Relaxed structures from a DFT study of one Hf atom on free-standing graphene with a Stone-Wales defect

They can include metastable forms and reference structures, such as a clean host or a free molecule. Learned potentials proposed many of the starting structures, and made any amorphous part.

A slab (C72Hf, net moment 2 μB), relaxed in r2SCAN+rVV10:
73
Lattice="14.7285 0 0 -7.3642 12.7552 0 0 0 14" pbc="T T F"
C 0.351 0.611 5.994
C 7.011 12.146 5.99
C 11.753 0.277 6.512
C 11.762 1.712 6.465
C 13.001 2.437 6.518
C -5.639 10.318 6.513
C -4.4 11.044 6.465
C -4.392 12.479 6.517
C 1.742 0.566 6.582
C 9.257 1.748 6.645
C -0.383 1.793 6.582
C 10.507 2.437 6.572
C 10.478 3.863 6.647
C -3.117 8.893 6.646
C -3.145 10.319 6.572
C -1.896 11.007 6.647
C 7.745 10.963 6.578
C 5.62 12.19 6.577
C 9.242 0.333 6.679
C 4.233 0.386 6.706
C 6.742 0.356 6.735
C -1.784 3.86 6.707
C 11.697 4.583 6.685
C -3.064 6.018 6.736
C 10.426 6.737 6.733
C -4.335 8.172 6.68
C 9.146 8.895 6.699
C -1.881 12.422 6.684
C 0.62 12.399 6.733
C 3.128 12.369 6.698
C 6.776 1.77 6.812
C 8.016 2.463 6.765
C 8.009 3.878 6.85
C 9.238 4.58 6.764
C 9.218 6.001 6.808
C -1.857 6.754 6.813
C -1.877 8.175 6.766
C -0.655 10.292 6.764
C 0.586 10.985 6.808
C 7.963 8.121 6.948
C -0.648 8.877 6.85
C 3.05 10.958 6.948
C 4.312 1.797 6.957
C 5.549 2.48 6.972
C -0.602 4.634 6.958
C 6.781 4.588 7.039
C -0.628 6.046 6.973
C 7.99 6.709 6.965
C 0.58 8.168 7.04
C 6.669 10.156 7.045
C 1.813 10.275 6.964
C 5.459 10.854 7.044
C 1.903 1.901 7.051
C 0.693 2.6 7.051
C 5.551 3.893 7.122
C 6.768 6.001 7.117
C 0.594 6.754 7.123
C 1.811 8.863 7.117
C 3.128 2.537 7.178
C 0.632 3.979 7.179
C 6.73 8.777 7.169
C 4.234 10.218 7.169
C 3.099 3.937 7.315
C 4.327 4.614 7.277
C 1.858 4.653 7.316
C 4.301 6.02 7.322
C 1.831 6.055 7.278
C 3.061 6.736 7.322
C 5.531 6.7 7.272
C 3.035 8.141 7.272
C 5.503 8.102 7.306
C 4.263 8.818 7.306
Hf 7.362 12.753 8.01

A slab (C72Hf), relaxed in r2SCAN+rVV10:
73
Lattice="14.7285 0 0 -7.3642 12.7552 0 0 0 14" pbc="T T F"
C 0.331 0.624 5.993
C 6.991 12.159 5.991
C 11.733 0.289 6.514
C 11.741 1.725 6.469
C 12.98 2.45 6.521
C -5.66 10.33 6.517
C -4.421 11.056 6.471
C -4.412 12.491 6.521
C 1.722 0.579 6.582
C -0.403 1.807 6.581
C 10.486 2.449 6.579
C -3.166 10.331 6.583
C 7.724 10.975 6.578
C 5.599 12.202 6.577
C 9.222 0.345 6.686
C 4.213 0.398 6.713
C 6.721 0.368 6.746
C 9.237 1.76 6.654
C -1.805 3.873 6.716
C 10.457 3.875 6.657
C 11.676 4.595 6.696
C 10.405 6.749 6.746
C -4.356 8.184 6.691
C -3.138 8.905 6.659
C 9.125 8.907 6.705
C -1.917 11.019 6.658
C -1.902 12.434 6.694
C 0.599 12.411 6.741
C 3.108 12.381 6.702
C 6.755 1.782 6.824
C 7.995 2.475 6.776
C 9.217 4.592 6.775
C -3.085 6.03 6.751
C 9.197 6.013 6.819
C -1.878 6.767 6.831
C -1.898 8.187 6.783
C -0.676 10.304 6.777
C 0.565 10.997 6.818
C 7.989 3.89 6.861
C -0.669 8.889 6.866
C 4.291 1.809 6.967
C 5.528 2.492 6.985
C -0.623 4.646 6.971
C -0.65 6.059 6.991
C 7.968 6.721 6.973
C 7.942 8.133 6.953
C 6.648 10.167 7.043
C 1.792 10.287 6.972
C 5.437 10.866 7.043
C 3.029 10.97 6.951
C 1.883 1.913 7.052
C 0.672 2.612 7.052
C 5.53 3.904 7.136
C 6.76 4.599 7.052
C 6.747 6.013 7.127
C 0.572 6.767 7.141
C 0.559 8.18 7.056
C 1.79 8.875 7.129
C 3.107 2.549 7.186
C 0.611 3.99 7.188
C 6.708 8.789 7.171
C 4.213 10.229 7.17
C 3.078 3.948 7.329
C 4.306 4.626 7.293
C 1.837 4.665 7.33
C 4.28 6.032 7.336
C 1.809 6.067 7.296
C 3.04 6.748 7.337
C 5.51 6.712 7.281
C 5.482 8.115 7.31
C 3.014 8.153 7.282
C 4.242 8.83 7.31
Hf 14.706 0.013 8.009

A slab (C72Hf, net moment 2 μB), relaxed in r2SCAN+rVV10:
73
Lattice="14.7285 0 0 -7.3642 12.7552 0 0 0 14" pbc="T T F"
C 4.283 4.62 5.731
C 4.275 6.035 5.7
C 3.044 6.746 5.724
C 5.504 6.735 5.746
C 3.058 3.926 5.836
C 5.512 3.906 5.777
C 6.742 4.611 5.794
C 1.814 6.043 5.78
C 6.737 6.028 5.79
C 0.583 6.753 5.847
C 3.037 8.161 5.792
C 6.742 1.781 5.933
C 5.515 2.492 5.884
C 7.968 3.902 5.901
C 1.825 4.632 5.869
C -0.641 6.048 5.939
C 9.191 6.025 5.949
C 7.962 6.733 5.905
C 5.493 8.142 5.863
C 0.577 8.169 5.867
C 1.808 8.872 5.854
C 4.264 8.857 5.892
C 1.806 10.285 5.948
C 6.73 0.366 5.995
C 4.292 1.794 6.033
C 3.076 2.527 6.046
C 7.972 2.487 5.958
C 9.196 4.606 5.965
C -3.091 6.04 6.013
C 10.411 6.743 6.009
C -1.871 6.756 5.982
C -1.879 8.176 6.019
C -0.65 8.878 5.97
C -0.656 10.293 6.017
C 0.577 10.996 5.982
C 0.588 12.411 6.008
C 9.181 0.36 6.088
C 9.196 1.778 6.093
C 0.607 3.938 6.08
C 10.422 3.901 6.096
C -0.632 4.634 6.058
C 11.642 4.623 6.088
C 7.955 8.139 6.06
C -4.323 8.159 6.113
C 6.712 8.826 6.077
C -3.107 8.883 6.149
C 4.257 10.258 6.105
C -1.883 11.003 6.142
C 3.034 10.984 6.074
C -1.864 12.418 6.098
C 4.287 0.381 6.208
C 10.431 2.48 6.213
C -1.858 3.929 6.188
C 9.177 8.851 6.229
C 3.032 12.399 6.198
C -3.122 10.306 6.283
C 11.651 1.776 6.442
C 0.629 2.567 6.448
C 11.618 0.326 6.473
C 1.901 1.883 6.465
C 12.891 2.529 6.464
C 6.683 10.166 6.495
C 5.454 10.926 6.474
C -5.566 10.226 6.609
C -4.337 11.008 6.579
C -4.274 12.463 6.595
C -0.588 1.92 6.747
C 5.405 12.305 6.765
C 2.015 0.567 6.958
C 7.882 10.728 6.978
C 1.025 0.195 7.877
C 7.714 11.78 7.889
Hf 13.752 0.574 8.3

A slab (C72Hf, net moment 2 μB), relaxed in r2SCAN+rVV10:
73
Lattice="14.7285 0 0 -7.3642 12.7552 0 0 0 14" pbc="T T F"
C 6.725 6.019 5.842
C 7.956 3.903 5.946
C 4.262 4.612 5.939
C 6.724 4.603 5.885
C 9.183 4.626 5.898
C 4.257 6.026 5.925
C 9.192 6.04 5.866
C 5.484 6.715 5.918
C 7.963 6.723 5.867
C 10.411 6.776 5.946
C 3.038 3.923 6.025
C 5.494 3.899 5.974
C 10.408 3.939 5.987
C -1.867 3.982 6.046
C 1.816 4.649 6.001
C -0.632 4.673 5.999
C 11.634 4.668 5.97
C -3.089 6.082 5.952
C -0.632 6.094 6.001
C 1.816 6.068 6
C -1.863 6.799 6.028
C 3.045 6.762 6.016
C 7.957 2.495 6.124
C 0.59 3.951 6.06
C 0.596 6.793 6.058
C 5.48 8.099 6.135
C 7.972 8.119 6.052
C -4.317 8.186 6.123
C 6.729 1.792 6.23
C 5.495 2.493 6.164
C 10.398 2.539 6.174
C 12.874 2.578 6.229
C -1.866 8.212 6.18
C 0.601 8.206 6.213
C 3.05 8.173 6.213
C 6.724 8.734 6.228
C 9.18 8.86 6.247
C 4.269 1.801 6.344
C 9.191 1.8 6.254
C 0.584 2.546 6.324
C 3.045 2.523 6.261
C -3.101 8.911 6.274
C -0.63 8.909 6.284
C 1.836 8.9 6.336
C 6.733 0.384 6.39
C -0.647 1.882 6.388
C 11.615 1.852 6.369
C 4.281 8.844 6.376
C -0.627 10.32 6.42
C 9.217 0.388 6.458
C -3.117 10.323 6.5
C 1.861 10.315 6.527
C -1.869 11.023 6.49
C 0.616 11.021 6.483
C -1.871 12.437 6.487
C 0.612 12.438 6.456
C 4.252 0.393 6.553
C 1.84 1.872 6.56
C -5.565 10.229 6.683
C -4.351 11.018 6.734
C 3.107 12.462 6.708
C 11.65 0.506 6.771
C 6.735 9.969 6.81
C 4.301 10.203 6.846
C 3.102 11.003 6.765
C -4.348 12.463 6.835
C 1.858 0.557 7.106
C 7.897 10.674 7.072
C 5.58 10.623 7.322
C 0.711 0.261 7.89
C 7.479 11.775 7.886
Hf 13.312 0.914 8.115
C 6.037 11.645 8.158

A slab (C72Hf, net moment 2 μB), relaxed in r2SCAN+rVV10:
73
Lattice="14.7285 0 0 -7.3642 12.7552 0 0 0 14" pbc="T T F"
C -0.624 1.879 5.818
C 12.881 2.559 5.91
C 0.598 2.564 5.957
C -1.858 3.973 6.006
C 0.604 3.977 5.973
C -0.63 4.685 6.008
C 1.831 4.675 6.046
C 11.63 1.805 6.052
C 3.049 3.946 6.067
C 10.419 3.936 6.144
C 4.274 4.635 6.118
C 11.642 4.667 6.113
C -0.63 6.097 6.15
C 11.642 0.404 6.181
C 1.821 1.857 6.241
C 3.047 2.529 6.184
C 10.414 2.521 6.17
C 5.501 3.917 6.172
C 7.962 3.916 6.199
C 6.73 4.618 6.181
C 9.192 4.631 6.185
C 4.269 6.044 6.197
C 6.733 6.03 6.245
C -3.084 6.079 6.22
C 1.828 6.088 6.153
C 0.6 6.799 6.228
C 3.056 6.779 6.249
Hf 6.38 12.556 6.222
C 9.196 1.8 6.296
C 5.496 2.503 6.289
C 7.96 2.503 6.277
C 9.198 6.041 6.259
C 5.495 6.724 6.308
C 7.969 6.724 6.333
C -1.86 6.798 6.264
C 10.416 6.773 6.32
C 9.206 0.39 6.444
C 4.266 1.807 6.372
C 6.731 1.8 6.365
C -1.862 8.209 6.442
C 0.603 8.207 6.409
C 6.733 0.391 6.502
C -4.312 8.18 6.522
C 3.058 8.188 6.457
C -0.63 8.911 6.49
C 1.834 8.904 6.523
C 0.607 12.444 6.535
C 3.096 12.453 6.493
C 4.259 0.397 6.608
C 5.485 8.099 6.572
C 7.974 8.105 6.587
C -3.096 8.909 6.586
C -0.628 10.326 6.583
C 1.856 10.324 6.631
C 0.61 11.03 6.582
C -1.865 12.444 6.606
C 4.283 8.863 6.684
C 9.188 8.854 6.727
C -3.112 10.328 6.744
C -1.87 11.031 6.658
C 6.726 8.719 6.756
C 3.094 11.024 6.757
C 1.819 0.544 6.868
C -4.33 12.48 6.877
C 4.291 10.261 7.027
C -4.348 11.037 6.973
C -5.555 10.233 7.101
C 6.716 9.982 7.287
C 7.901 10.688 7.548
C 0.652 0.301 7.561
C 5.533 10.74 7.612
C 7.453 11.923 8.14
C 5.987 11.968 8.182
